Relaxed point defects in Y2Zr2O7 (Fd-3m)

Each is one defect in a periodic cell, named by the atoms that it adds and removes. Nearby atoms may have rearranged, and its site needn't be the most stable one. Unless it was free, the lattice is the bulk crystal's, which may come from another functional.

One interstitial He atom (HeO56Y16Zr16), relaxed in r2SCAN with the lattice free:
89
Lattice="0.0085 -0.0089 -10.492 10.4384 -0.0022 -0.0086 0.0022 -10.4365 -0.009" pbc="T T T"
Y 7.907 -2.631 -10.481
Zr 10.342 -5.231 -10.418
Zr 5.446 -0.122 -10.341
Y 2.515 -7.658 -10.229
O 9.034 -6.722 -9.567
O 4.145 -9.139 -9.441
O 6.337 -6.725 -9.344
O 1.378 -1.633 -9.297
O 4.014 -1.349 -9.324
O 6.901 -9.248 -9.21
O 3.572 -3.952 -9.227
O 6.51 -3.995 -9.224
O 1.197 -9.089 -9.105
O 6.573 -1.324 -9.085
O 9.212 -0.965 -9.078
O 1.228 -6.098 -9.011
O 9.421 -3.892 -9.01
O 3.794 -6.645 -8.531
Zr 5.338 -8.036 -8.035
Y 7.739 -5.402 -8.047
Zr 10.436 -2.347 -7.978
Y 2.696 -0.027 -7.961
Y 5.208 -2.694 -7.859
Zr 2.624 -5.136 -7.797
Zr 7.715 -0.235 -7.72
Y 0.191 -7.732 -7.603
O 1.131 -3.813 -6.93
O 9.134 -9.363 -6.819
O 6.483 -9.243 -6.721
O 6.237 -6.612 -6.706
O 1.118 -1.119 -6.698
O 3.884 -8.808 -6.626
O 9.034 -1.681 -6.579
O 3.843 -1.302 -6.59
O 9.194 -6.417 -6.488
O 6.901 -4 -6.466
O 6.516 -1.363 -6.459
O 1.743 -6.446 -6.389
O 3.975 -4.217 -6.408
O 1.193 -9.013 -5.918
Y 7.814 -7.926 -5.365
Zr 5.533 -5.235 -5.382
Y 2.428 -2.497 -5.409
Zr 10.245 -0.113 -5.405
Y 5.149 -10.436 -5.239
Zr 2.717 -7.842 -5.187
Zr 7.613 -2.503 -5.096
Y 0.108 -5.405 -4.977
O 4.081 -6.424 -4.4
O 8.92 -3.915 -4.187
O 6.746 -6.34 -4.096
O 9.036 -1.261 -4.089
O 1.233 -0.984 -4.056
O 6.547 -9.069 -3.984
O 9.487 -9.099 -3.999
O 6.184 -3.817 -3.961
He 3.777 -4.079 -3.934
O 3.632 -9.178 -3.77
O 1.413 -6.955 -3.758
O 1.388 -3.963 -3.838
O 3.843 -1.639 -3.826
O 6.482 -1.302 -3.833
O 9.283 -6.407 -3.278
Y 5.324 -7.661 -2.808
Zr 7.726 -5.023 -2.783
Y 10.347 -2.583 -2.728
Zr 2.617 -0.274 -2.723
Y 7.847 -10.364 -2.622
Zr 0.007 -7.922 -2.561
Zr 5.345 -2.381 -2.465
Y 2.378 -5.307 -2.305
O 1.497 -9.234 -1.687
O 6.843 -6.452 -1.451
O 6.565 -3.817 -1.468
O 3.913 -3.68 -1.531
O 1.493 -1.497 -1.45
O 9.163 -4.259 -1.36
O 3.852 -6.63 -1.251
O 9.2 -1.321 -1.348
O 4.023 -0.934 -1.323
O 6.171 -9.059 -1.218
O 9.101 -8.847 -1.156
O 6.534 -1.257 -1.212
O 0.861 -6.607 -1.133
O 1.407 -4.043 -0.641
Y 0.168 -0.102 -0.155
Zr 7.552 -7.836 -0.123
Y 5.239 -5.133 -0.107
Zr 2.805 -2.492 -0.141

One O vacancy (O55Y16Zr16, charge +2), relaxed in HSE06:
87
Lattice="0 10.4929 0 -10.4929 0 0 0 0 10.4929" pbc="T T T"
Y -10.46 0.011 0.011
Zr -2.6 2.611 0.009
Zr -7.85 7.925 0.046
Y -2.542 7.862 0.047
O -1.326 3.967 0.916
O -6.603 9.393 1
O -9.194 4.326 1.247
O -9.095 1.308 1.311
O -1.601 1.311 1.31
O -3.952 3.51 1.319
O -6.889 6.549 1.303
O -3.912 6.555 1.31
O -0.961 6.558 1.314
O -3.933 9.599 1.287
O -9.181 8.782 1.382
O -6.618 3.701 1.622
O -1.311 9.152 1.702
Zr -2.595 0.006 2.611
Y -10.456 2.612 2.613
Zr -7.851 5.184 2.573
Y -2.541 5.259 2.584
Zr -0.005 7.818 2.649
Y -5.226 7.811 2.696
Y -8.034 10.364 2.749
Zr -5.145 2.775 2.774
O -3.951 1.317 3.494
O -9.163 6.499 3.527
O -6.609 1.621 3.72
O -8.79 3.867 3.87
O -1.284 3.909 3.906
O -6.526 6.075 3.88
O -1.319 6.877 3.94
O -3.532 9.191 3.918
O -1.323 0.918 3.966
O -4.234 3.981 3.984
O -9.583 9.116 4.002
O -6.578 9.108 4.001
O -9.189 1.245 4.331
O -3.975 6.602 4.331
Zr -7.85 2.574 5.191
Y -0.006 5.225 5.224
Zr -2.621 7.868 5.247
Y -2.54 2.589 5.261
Zr -5.262 5.288 5.288
Y -7.924 7.863 5.286
Y -5.219 10.417 5.286
Zr -0.014 10.471 5.295
O -6.531 3.889 6.083
O -1.326 9.18 6.241
O -3.913 1.311 6.55
O -9.165 3.53 6.503
O -6.297 6.555 6.549
O -3.984 8.783 6.506
O -6.889 1.309 6.562
O -0.962 1.313 6.559
O -3.974 4.327 6.602
O -9.237 6.561 6.562
O -1.716 6.56 6.56
O -9.171 9.591 6.616
O -1.321 3.94 6.873
O -6.548 9.214 7.018
Zr -0.008 2.648 7.82
Y -5.222 2.699 7.813
Zr -5.269 7.82 7.818
Zr -7.851 0.045 7.93
Y -2.546 0.043 7.857
Zr -2.62 5.248 7.867
Y -7.924 5.274 7.856
Y -0.02 7.889 7.893
O -9.187 1.378 8.783
O -3.986 6.505 8.778
O -9.583 4 9.118
O -6.576 4 9.11
O -4.253 9.126 9.124
O -1.317 1.708 9.151
O -3.532 3.92 9.191
O -1.327 6.242 9.18
O -6.548 7.024 9.21
O -8.794 9.246 9.248
O -1.293 9.212 9.21
O -6.612 0.994 9.408
O -3.941 1.292 9.596
O -9.171 6.614 9.591
Zr -5.142 10.337 10.34
Y -8.031 2.746 10.367
Y -5.215 5.288 10.413
Zr -0.014 5.293 10.47

One O vacancy (O55Y16Zr16, charge +1, atomic moments summing to 0.4 μB), relaxed in HSE06:
87
Lattice="0 10.4929 0 -10.4929 0 0 0 0 10.4929" pbc="T T T"
Y -10.466 0.012 0.013
Zr -2.668 2.59 0.027
Zr -7.845 7.925 0.042
Y -2.58 7.885 0.064
O -1.317 3.934 0.892
O -6.605 9.403 1.001
O -9.107 1.308 1.31
O -1.633 1.309 1.307
O -3.924 3.668 1.318
O -9.189 4.321 1.251
O -6.882 6.55 1.302
O -3.918 6.555 1.31
O -0.971 6.556 1.313
O -3.918 9.445 1.297
O -9.184 8.784 1.373
O -6.612 3.694 1.622
O -1.311 9.178 1.727
Zr -2.666 0.028 2.59
Y -10.464 2.607 2.608
Zr -7.843 5.186 2.578
Y -2.582 5.229 2.566
Zr -0.016 7.827 2.647
Zr -5.14 2.672 2.671
Y -5.207 7.829 2.681
Y -8.024 10.367 2.744
O -9.173 6.488 3.504
O -3.918 1.321 3.666
O -6.603 1.618 3.708
O -1.31 0.892 3.932
O -8.787 3.868 3.871
O -4.268 3.936 3.934
O -1.289 3.904 3.901
O -6.543 6.096 3.899
O -3.558 9.189 3.925
O -1.308 6.895 3.956
O -9.559 9.113 4.003
O -6.57 9.118 3.995
O -9.183 1.249 4.328
O -3.961 6.583 4.313
Zr -7.841 2.577 5.19
Y -2.581 2.57 5.229
Y -0.006 5.222 5.217
Zr -2.624 7.871 5.245
Zr -5.25 5.259 5.256
Y -7.885 7.872 5.301
Y -5.197 10.438 5.268
Zr -0.02 10.473 5.283
O -6.547 3.907 6.102
O -1.312 9.166 6.22
O -9.17 3.507 6.494
O -3.968 8.804 6.528
O -6.881 1.309 6.561
O -3.917 1.312 6.554
O -0.97 1.313 6.556
O -3.96 4.309 6.58
O -9.223 6.558 6.56
O -6.227 6.557 6.552
O -1.731 6.564 6.563
O -9.172 9.604 6.619
O -1.307 3.956 6.891
O -6.563 9.196 7.004
Zr -0.018 2.647 7.828
Y -5.203 2.684 7.828
Zr -7.845 0.043 7.93
Y -2.583 0.059 7.883
Zr -2.624 5.245 7.867
Y -7.885 5.281 7.856
Zr -5.25 7.854 7.853
Y -0.03 7.885 7.889
O -9.188 1.371 8.786
O -3.97 6.525 8.799
O -9.561 4.001 9.114
O -6.569 3.992 9.119
O -1.315 1.729 9.177
O -3.557 3.925 9.186
O -1.314 6.22 9.165
O -6.562 7.008 9.193
O -8.79 9.244 9.246
O -4.28 9.175 9.177
O -1.296 9.211 9.212
O -6.613 0.992 9.416
O -3.924 1.297 9.445
O -9.175 6.618 9.608
Y -8.023 2.743 10.371
Y -5.199 5.274 10.43
Zr -5.141 10.44 10.442
Zr -0.021 5.282 10.473

One O vacancy (O55Y16Zr16), relaxed in HSE06:
87
Lattice="0 10.4929 0 -10.4929 0 0 0 0 10.4929" pbc="T T T"
Y -10.49 0.026 0.026
Zr -7.842 7.927 0.042
Y -2.594 7.881 0.05
Zr -2.751 2.532 0.088
O -1.33 3.916 0.906
O -6.6 9.423 1.006
O -9.092 1.309 1.311
O -1.556 1.311 1.31
O -3.93 3.759 1.321
O -9.186 4.316 1.253
O -6.874 6.553 1.307
O -3.916 6.556 1.31
O -0.973 6.557 1.309
O -3.926 9.354 1.296
O -9.183 8.795 1.369
O -6.603 3.684 1.618
O -1.326 9.199 1.715
Zr -2.752 0.089 2.53
Y -10.489 2.593 2.596
Zr -5.105 2.633 2.632
Zr -7.842 5.185 2.579
Y -2.594 5.231 2.571
Zr -0.038 7.854 2.631
Y -5.187 7.855 2.66
Y -8.019 10.371 2.74
O -9.18 6.494 3.478
O -6.596 1.612 3.694
O -3.924 1.325 3.76
O -1.325 0.903 3.914
O -8.782 3.881 3.883
O -4.235 3.926 3.924
O -1.281 3.911 3.911
O -6.564 6.096 3.923
O -3.58 9.203 3.911
O -1.303 6.911 3.959
O -9.556 9.114 3.999
O -6.57 9.118 3.995
O -9.183 1.252 4.319
O -3.96 6.582 4.294
Zr -7.841 2.579 5.187
Y -2.594 2.573 5.233
Zr -5.236 5.241 5.24
Y -0.007 5.217 5.215
Zr -2.633 7.884 5.231
Y -7.865 7.852 5.277
Y -5.188 10.458 5.253
Zr -0.037 10.483 5.258
O -6.565 3.927 6.098
O -1.302 9.154 6.202
O -9.179 3.477 6.497
O -3.96 8.821 6.532
O -6.874 1.31 6.559
O -3.916 1.31 6.556
O -0.974 1.31 6.557
O -3.959 4.291 6.58
O -9.211 6.556 6.557
O -6.176 6.557 6.556
O -1.775 6.557 6.556
O -9.178 9.632 6.617
O -1.301 3.96 6.911
O -6.567 9.187 7.015
Y -7.865 5.268 7.846
Zr -7.842 0.042 7.93
Y -2.597 0.047 7.88
Zr -0.038 2.63 7.855
Y -5.187 2.66 7.856
Zr -2.633 5.232 7.881
Zr -5.236 7.872 7.871
Y -0.008 7.896 7.897
O -9.185 1.367 8.797
O -3.962 6.53 8.82
O -9.557 3.998 9.115
O -6.57 3.994 9.12
O -1.328 1.714 9.199
O -3.578 3.912 9.201
O -1.302 6.202 9.153
O -6.567 7.018 9.185
O -8.784 9.231 9.232
O -4.237 9.188 9.188
O -1.282 9.202 9.202
O -6.601 1.003 9.425
O -3.928 1.296 9.355
O -9.18 6.617 9.636
Y -8.02 2.74 10.374
Y -5.186 5.257 10.452
Zr -0.039 5.258 10.483
Zr -5.106 10.48 10.481

Zr in place of one Y atom (O56Y15Zr17, charge +1), loosely relaxed in r2SCAN:
88
Lattice="0 10.4929 0 -10.4929 0 0 0 0 10.4929" pbc="T T T"
Y -7.906 2.628 0.052
Zr -10.356 5.404 0.09
Y -2.592 7.936 0.098
Zr -10.444 10.404 0.084
O -1.445 4.075 0.559
O -6.513 8.88 1.07
O -3.961 3.458 1.159
O -4.034 6.511 1.249
O -9.172 9.116 1.178
O -9.233 1.212 1.306
O -6.207 1.192 1.303
O -1.562 1.296 1.282
O -8.814 6.595 1.272
O -9.37 4.03 1.394
O -1.158 9.244 1.439
O -3.863 9.564 1.391
O -1.081 6.553 1.519
O -6.64 4.05 1.633
Y -2.687 5.047 2.306
Zr -5.312 2.619 2.524
Zr -10.288 7.916 2.468
Zr -8.129 5.157 2.643
Y -7.768 10.471 2.627
Y -10.447 2.478 2.721
Y -5.051 8.005 2.735
Zr -2.423 10.372 2.748
O -3.844 1.413 3.436
O -6.624 6.218 3.71
O -4.368 4.03 3.778
O -1.349 4.016 3.807
O -9.497 6.446 3.788
O -9.184 9.096 3.822
O -1.212 8.751 3.935
O -6.526 1.734 3.952
O -8.858 3.823 4.012
O -3.707 9.352 4.023
O -9.102 1.173 4.081
O -6.464 9.202 4.052
O -1.259 1.03 4.177
O -3.815 6.707 4.323
Y -5.15 0.222 5.063
Y -2.798 2.83 5.066
Y -7.936 7.688 5.095
Zr -10.317 10.241 5.128
Zr -5.277 5.306 5.159
Zr -2.644 8.099 5.335
Zr -7.97 2.406 5.387
Y -10.396 5.056 5.353
O -6.451 3.824 6.022
O -3.792 4.571 6.332
O -1.608 6.598 6.389
O -3.822 1.401 6.508
O -9.192 6.479 6.534
O -6.249 6.713 6.532
O -8.916 9.214 6.499
O -1.297 9.462 6.484
O -6.792 1.041 6.567
O -9.536 1.231 6.605
O -9.039 3.734 6.647
O -4.094 8.856 6.635
O -1.258 3.754 6.856
Zr -2.513 5.203 7.803
Y -0.021 7.852 7.815
Y -5.31 2.452 7.906
Zr -10.322 2.646 7.929
Y -7.872 5.269 7.904
Zr -8.113 0.101 7.951
Y -2.764 10.412 8.003
Zr -5.279 7.776 8.059
O -3.946 6.428 8.707
O -6.694 9.124 8.79
O -1.42 1.665 8.859
O -3.552 3.813 8.985
O -6.547 3.852 9.116
O -6.682 1.109 9.211
O -9.282 1.303 9.185
O -9.487 3.986 9.228
O -1.268 6.245 9.168
O -9.173 6.633 9.24
O -9.214 9.269 9.204
O -4.115 9.036 9.292
O -1.31 9.291 9.312
O -6.506 6.629 9.464
O -4.037 1.186 9.554
Y -5.07 5.072 10.275
Zr -7.946 7.972 10.263
Zr -2.581 2.502 10.367
Zr -5.428 10.293 10.364

Zr in place of one Y atom (O56Y15Zr17, charge -1), loosely relaxed in r2SCAN:
88
Lattice="0 10.4929 0 -10.4929 0 0 0 0 10.4929" pbc="T T T"
Y -7.878 2.647 0.047
Zr -0.035 10.474 0.044
Y -2.567 7.911 0.116
O -1.404 3.912 0.998
O -3.953 3.501 1.142
O -6.513 8.937 1.056
O -9.212 9.21 1.123
O -1.528 1.224 1.196
O -6.207 1.218 1.274
O -9.236 1.298 1.298
O -4.05 6.532 1.264
O -9.322 4.132 1.352
O -1.173 9.207 1.439
O -3.876 9.568 1.407
O -1.054 6.524 1.484
O -8.554 6.812 1.453
O -6.614 4.073 1.631
Y -2.745 5.094 2.428
Zr -10.245 7.893 2.404
Zr -5.279 2.621 2.488
Y -7.804 0.009 2.587
Y -0.013 2.59 2.624
Zr -8.111 5.198 2.628
Y -5.065 8.029 2.727
Zr -2.412 10.346 2.736
O -3.851 1.395 3.409
O -4.37 4.014 3.798
O -6.599 6.207 3.76
O -9.515 6.449 3.81
O -9.182 9.102 3.787
O -6.533 1.766 3.929
O -1.366 4.052 3.86
O -1.205 8.736 3.93
O -8.881 3.833 4.002
O -6.474 9.219 4.037
O -3.703 9.337 4.04
O -1.268 1.033 4.136
O -9.113 1.182 4.063
O -3.753 6.663 4.281
Y -5.171 0.248 5.023
Y -2.774 2.816 5.089
Y -7.941 7.688 5.083
Zr -10.307 10.259 5.109
Zr -5.267 5.277 5.209
Zr -2.606 8.059 5.337
Zr -8.027 2.414 5.38
Y -10.398 5.054 5.355
O -6.473 3.825 6.015
O -3.802 4.504 6.375
O -1.575 6.55 6.401
O -6.811 1.046 6.532
O -3.828 1.361 6.499
O -6.232 6.713 6.538
O -8.903 9.227 6.46
O -1.283 9.439 6.481
O -9.577 1.233 6.596
O -9.173 6.494 6.569
O -4.054 8.785 6.649
O -9.065 3.743 6.674
O -1.286 3.651 6.702
Y -0.017 7.862 7.842
Zr -8.14 0.126 7.931
Y -5.305 2.458 7.893
Zr -2.435 5.083 7.881
Zr -10.401 2.73 8.011
Y -7.882 5.29 7.956
Y -2.772 10.372 8.009
Zr -5.256 7.744 8.078
O -3.968 6.362 8.717
O -6.666 9.145 8.775
O -1.375 1.473 8.879
O -3.657 3.779 8.983
O -6.526 3.863 9.104
O -9.214 9.274 9.146
O -6.682 1.129 9.182
O -9.282 1.328 9.185
O -9.337 3.97 9.241
O -1.37 6.372 9.191
O -9.232 6.613 9.341
O -4.103 9.011 9.309
O -1.308 9.261 9.318
O -4.014 1.186 9.531
O -6.533 6.637 9.464
Zr -2.475 2.614 10.26
Y -5.089 5.07 10.296
Zr -7.97 7.992 10.276
Zr -5.418 10.316 10.33
Zr -0.127 5.159 10.399

Zr in place of one Y atom (O56Y15Zr17, charge +1), relaxed in HSE06:
88
Lattice="0 10.4929 0 -10.4929 0 0 0 0 10.4929" pbc="T T T"
Y -7.91 2.616 0.046
Zr -10.362 5.396 0.087
Y -2.588 7.944 0.099
Zr -10.438 10.394 0.086
O -1.448 4.073 0.559
O -6.512 8.882 1.059
O -3.967 3.459 1.158
O -4.032 6.512 1.247
O -9.177 9.105 1.174
O -9.235 1.205 1.303
O -6.202 1.188 1.31
O -1.563 1.296 1.27
O -8.812 6.591 1.271
O -9.37 4.032 1.395
O -1.156 9.25 1.445
O -3.861 9.567 1.397
O -1.076 6.554 1.511
O -6.651 4.041 1.646
Y -2.689 5.046 2.298
Zr -5.308 2.616 2.529
Zr -10.292 7.916 2.468
Zr -8.139 5.154 2.644
Y -7.776 10.468 2.627
Y -10.435 2.471 2.715
Y -5.049 8.015 2.737
Zr -2.427 10.375 2.742
O -3.839 1.417 3.434
O -6.636 6.206 3.72
O -4.37 4.033 3.779
O -1.35 4.011 3.799
O -9.501 6.443 3.783
O -9.189 9.094 3.819
O -1.21 8.745 3.936
O -6.52 1.739 3.957
O -8.851 3.819 4.014
O -6.463 9.208 4.049
O -3.703 9.359 4.025
O -9.094 1.171 4.086
O -1.248 1.021 4.16
O -3.814 6.717 4.327
Y -5.151 0.225 5.059
Y -2.797 2.834 5.062
Y -7.941 7.69 5.095
Zr -10.312 10.243 5.126
Zr -5.272 5.304 5.163
Zr -2.643 8.108 5.334
Zr -7.968 2.41 5.387
Y -10.388 5.056 5.354
O -6.447 3.827 6.025
O -3.792 4.571 6.333
O -1.616 6.607 6.391
O -3.82 1.403 6.505
O -9.191 6.476 6.531
O -6.241 6.714 6.536
O -8.917 9.22 6.494
O -1.293 9.462 6.481
O -6.8 1.046 6.568
O -9.54 1.23 6.609
O -4.089 8.851 6.642
O -9.037 3.729 6.651
O -1.252 3.765 6.861
Zr -2.521 5.209 7.801
Y -0.012 7.85 7.818
Y -5.314 2.449 7.911
Zr -10.321 2.646 7.929
Y -7.881 5.268 7.906
Zr -8.113 0.099 7.951
Y -2.757 10.411 8.011
Zr -5.274 7.776 8.065
O -3.949 6.426 8.705
O -6.695 9.12 8.783
O -1.426 1.68 8.857
O -3.553 3.819 8.987
O -6.549 3.85 9.116
O -6.685 1.103 9.215
O -9.287 1.296 9.18
O -9.497 3.981 9.231
O -1.269 6.239 9.162
O -9.176 6.633 9.248
O -9.207 9.269 9.206
O -4.116 9.038 9.297
O -1.304 9.295 9.317
O -6.507 6.634 9.462
O -4.035 1.185 9.559
Y -5.077 5.074 10.273
Zr -7.948 7.967 10.263
Zr -2.584 2.514 10.366
Zr -5.424 10.298 10.365

Zr in place of one Y atom (O56Y15Zr17, charge -1), relaxed in HSE06:
88
Lattice="0 10.4929 0 -10.4929 0 0 0 0 10.4929" pbc="T T T"
Y -7.887 2.637 0.04
Zr -0.031 10.468 0.045
Y -2.56 7.918 0.115
O -1.411 3.912 0.986
O -6.513 8.945 1.047
O -3.96 3.497 1.14
O -9.219 9.202 1.121
O -1.526 1.223 1.187
O -6.202 1.218 1.278
O -9.238 1.29 1.294
O -4.046 6.532 1.263
O -9.328 4.134 1.351
O -1.17 9.213 1.443
O -3.871 9.571 1.412
O -1.048 6.527 1.477
O -8.544 6.816 1.459
O -6.624 4.068 1.638
Y -2.743 5.09 2.419
Zr -10.248 7.894 2.407
Zr -5.277 2.622 2.493
Y -7.813 0.008 2.588
Y -0.006 2.585 2.611
Zr -8.122 5.197 2.627
Y -5.06 8.039 2.728
Zr -2.414 10.349 2.731
O -3.845 1.403 3.407
O -4.368 4.017 3.797
O -6.609 6.198 3.768
O -9.52 6.446 3.806
O -9.186 9.1 3.788
O -6.527 1.766 3.93
O -1.365 4.048 3.852
O -1.205 8.733 3.931
O -8.876 3.83 4.003
O -6.469 9.223 4.036
O -3.698 9.345 4.041
O -1.259 1.025 4.126
O -9.106 1.18 4.069
O -3.754 6.672 4.288
Y -5.169 0.254 5.019
Y -2.769 2.82 5.088
Y -7.947 7.689 5.085
Zr -10.302 10.262 5.11
Zr -5.263 5.271 5.211
Zr -2.605 8.068 5.336
Zr -8.023 2.416 5.377
Y -10.391 5.052 5.358
O -6.469 3.825 6.018
O -3.804 4.501 6.376
O -1.579 6.556 6.4
O -6.818 1.051 6.533
O -3.827 1.365 6.496
O -6.222 6.708 6.543
O -8.902 9.231 6.456
O -1.28 9.438 6.478
O -9.576 1.229 6.598
O -9.173 6.49 6.569
O -9.062 3.737 6.675
O -1.282 3.661 6.708
O -4.048 8.78 6.656
Y -0.011 7.859 7.846
Zr -8.139 0.123 7.931
Y -5.308 2.457 7.9
Zr -2.446 5.088 7.878
Zr -10.399 2.728 8.008
Y -7.893 5.286 7.96
Y -2.765 10.373 8.016
Zr -5.253 7.746 8.085
O -3.973 6.363 8.715
O -6.67 9.14 8.769
O -1.379 1.482 8.882
O -3.655 3.783 8.988
O -6.527 3.862 9.106
O -9.211 9.276 9.148
O -6.684 1.124 9.184
O -9.286 1.323 9.178
O -9.344 3.967 9.242
O -1.375 6.364 9.189
O -9.238 6.617 9.347
O -4.104 9.015 9.313
O -1.304 9.264 9.321
O -4.015 1.183 9.533
O -6.536 6.641 9.462
Zr -2.481 2.615 10.261
Y -5.093 5.071 10.294
Zr -7.973 7.99 10.278
Zr -5.416 10.32 10.329
Zr -0.135 5.152 10.392

Zr in place of one Y atom (O56Y15Zr17, atomic moments summing to 0.6 μB), relaxed in HSE06:
88
Lattice="0 10.4929 0 -10.4929 0 0 0 0 10.4929" pbc="T T T"
Y -7.905 2.622 0.037
Zr -10.375 5.387 0.09
Y -2.583 7.896 0.083
Zr -0.01 10.437 0.054
O -1.41 4.055 0.731
O -6.528 8.896 1.058
O -1.545 1.285 1.233
O -3.947 3.468 1.153
O -9.204 9.124 1.151
O -9.245 1.217 1.287
O -6.208 1.202 1.299
O -4.048 6.518 1.263
O -8.813 6.599 1.264
O -9.339 4.039 1.398
O -1.175 9.253 1.432
O -3.883 9.573 1.408
O -1.083 6.566 1.522
O -6.625 4.07 1.635
Y -2.711 5.059 2.343
Zr -5.287 2.62 2.509
Zr -10.297 7.932 2.455
Zr -8.125 5.171 2.646
Y -7.793 10.485 2.607
Y -10.475 2.499 2.661
Y -5.05 8.024 2.74
Zr -2.437 10.371 2.726
O -3.845 1.41 3.42
O -6.625 6.216 3.728
O -4.37 4.025 3.792
O -1.349 4.022 3.799
O -9.491 6.459 3.777
O -9.189 9.111 3.81
O -6.522 1.762 3.947
O -1.211 8.727 3.928
O -8.846 3.842 4.018
O -6.465 9.222 4.044
O -3.698 9.354 4.04
O -1.257 1.018 4.139
O -9.105 1.193 4.071
O -3.787 6.694 4.317
Y -5.157 0.244 5.042
Y -2.774 2.834 5.08
Y -7.938 7.697 5.091
Zr -10.31 10.267 5.127
Zr -5.254 5.288 5.195
Y -10.39 5.059 5.344
Zr -2.625 8.079 5.342
Zr -7.994 2.419 5.387
O -6.466 3.838 6.032
O -3.797 4.537 6.365
O -1.581 6.581 6.406
O -3.821 1.386 6.504
O -9.177 6.48 6.524
O -6.228 6.708 6.545
O -8.912 9.228 6.48
O -1.29 9.455 6.472
O -6.814 1.054 6.55
O -9.575 1.236 6.602
O -9.055 3.736 6.672
O -1.266 3.692 6.714
O -4.067 8.806 6.657
Y -0.019 7.854 7.814
Zr -8.131 0.123 7.939
Y -5.313 2.455 7.911
Zr -2.461 5.118 7.866
Y -7.877 5.273 7.906
Zr -10.376 2.706 7.977
Y -2.764 10.38 8.019
Zr -5.256 7.747 8.086
O -3.933 6.402 8.742
O -6.692 9.12 8.774
O -1.37 1.507 8.899
O -3.653 3.798 8.991
O -6.558 3.851 9.112
O -6.68 1.106 9.202
O -9.272 1.339 9.17
O -1.288 6.276 9.213
O -9.189 6.652 9.24
O -9.221 9.298 9.182
O -9.443 4.006 9.255
O -4.118 9.025 9.31
O -1.31 9.24 9.309
O -4.022 1.182 9.547
O -6.517 6.634 9.473
Zr -2.516 2.587 10.284
Y -5.102 5.065 10.3
Zr -7.964 7.996 10.25
Zr -5.414 10.313 10.354

Y in place of one Zr atom (O56Y17Zr15, atomic moments summing to 0.9 μB), loosely relaxed in r2SCAN:
88
Lattice="0 10.4929 0 -10.4929 0 0 0 0 10.4929" pbc="T T T"
O -1.302 3.925 0.93
O -6.568 9.19 0.935
O -9.183 1.316 1.313
O -6.18 1.315 1.316
O -1.67 1.313 1.311
O -3.938 3.571 1.291
O -9.177 4.308 1.317
O -6.93 6.551 1.287
O -3.934 6.56 1.269
O -0.94 6.569 1.297
O -9.18 8.829 1.311
O -3.924 9.552 1.297
O -6.541 3.951 1.731
O -1.313 9.181 1.665
Y -7.877 0.004 2.628
Zr -2.62 0.001 2.618
Y -10.488 2.624 2.637
Zr -5.232 2.619 2.621
Zr -7.873 5.261 2.625
Y -2.62 5.257 2.63
Zr -10.492 7.873 2.618
Y -5.229 7.875 2.635
O -3.936 1.296 3.567
O -9.2 6.554 3.563
O -1.299 0.937 3.921
O -4.144 3.891 3.89
O -1.279 3.932 3.931
O -6.602 6.35 3.89
O -1.279 6.93 3.943
O -9.55 9.193 3.921
O -6.564 9.218 3.931
O -3.574 9.211 3.939
O -6.54 1.731 3.952
O -8.767 3.952 3.953
O -3.89 6.601 4.141
O -9.175 1.318 4.307
Zr -10.492 0 5.244
Y -2.623 2.616 5.232
Y -5.244 5.249 5.246
Y -0.005 5.244 5.241
Y -7.877 7.872 5.241
Zr -2.629 7.865 5.213
Y -5.25 10.489 5.246
Zr -7.864 2.628 5.273
O -1.32 9.177 6.179
O -6.598 3.891 6.339
O -6.929 1.281 6.546
O -1.74 6.541 6.536
O -3.953 8.761 6.536
O -3.934 1.274 6.555
O -0.939 1.301 6.565
O -9.207 3.569 6.551
O -3.887 4.136 6.593
O -9.222 6.557 6.557
O -6.355 6.603 6.595
O -9.192 9.547 6.565
O -1.285 3.945 6.932
O -6.552 9.203 6.929
Zr -7.876 0 7.87
Y -5.256 2.622 7.861
Zr -0.001 2.618 7.869
Y -7.874 5.222 7.851
Zr -2.622 5.231 7.862
Zr -5.261 7.87 7.862
Y -0.002 7.876 7.863
Y -2.618 10.485 7.852
O -9.181 1.312 8.828
O -3.959 6.534 8.764
O -6.57 0.937 9.19
O -1.314 1.667 9.176
O -9.55 3.923 9.192
O -6.563 3.93 9.217
O -3.574 3.935 9.196
O -1.32 6.181 9.173
O -6.555 6.927 9.199
O -8.83 9.179 9.175
O -4.309 9.172 9.173
O -1.314 9.181 9.178
O -3.925 1.298 9.551
O -9.196 6.57 9.55
Y 0 -0.001 10.492
Y -7.873 2.622 10.489
Zr -2.618 2.614 10.49
Zr 0 5.247 10.491
Y -5.252 5.251 10.483
Zr -7.88 7.877 10.491
Y -2.623 7.87 10.488
Zr -5.246 10.491 10.489
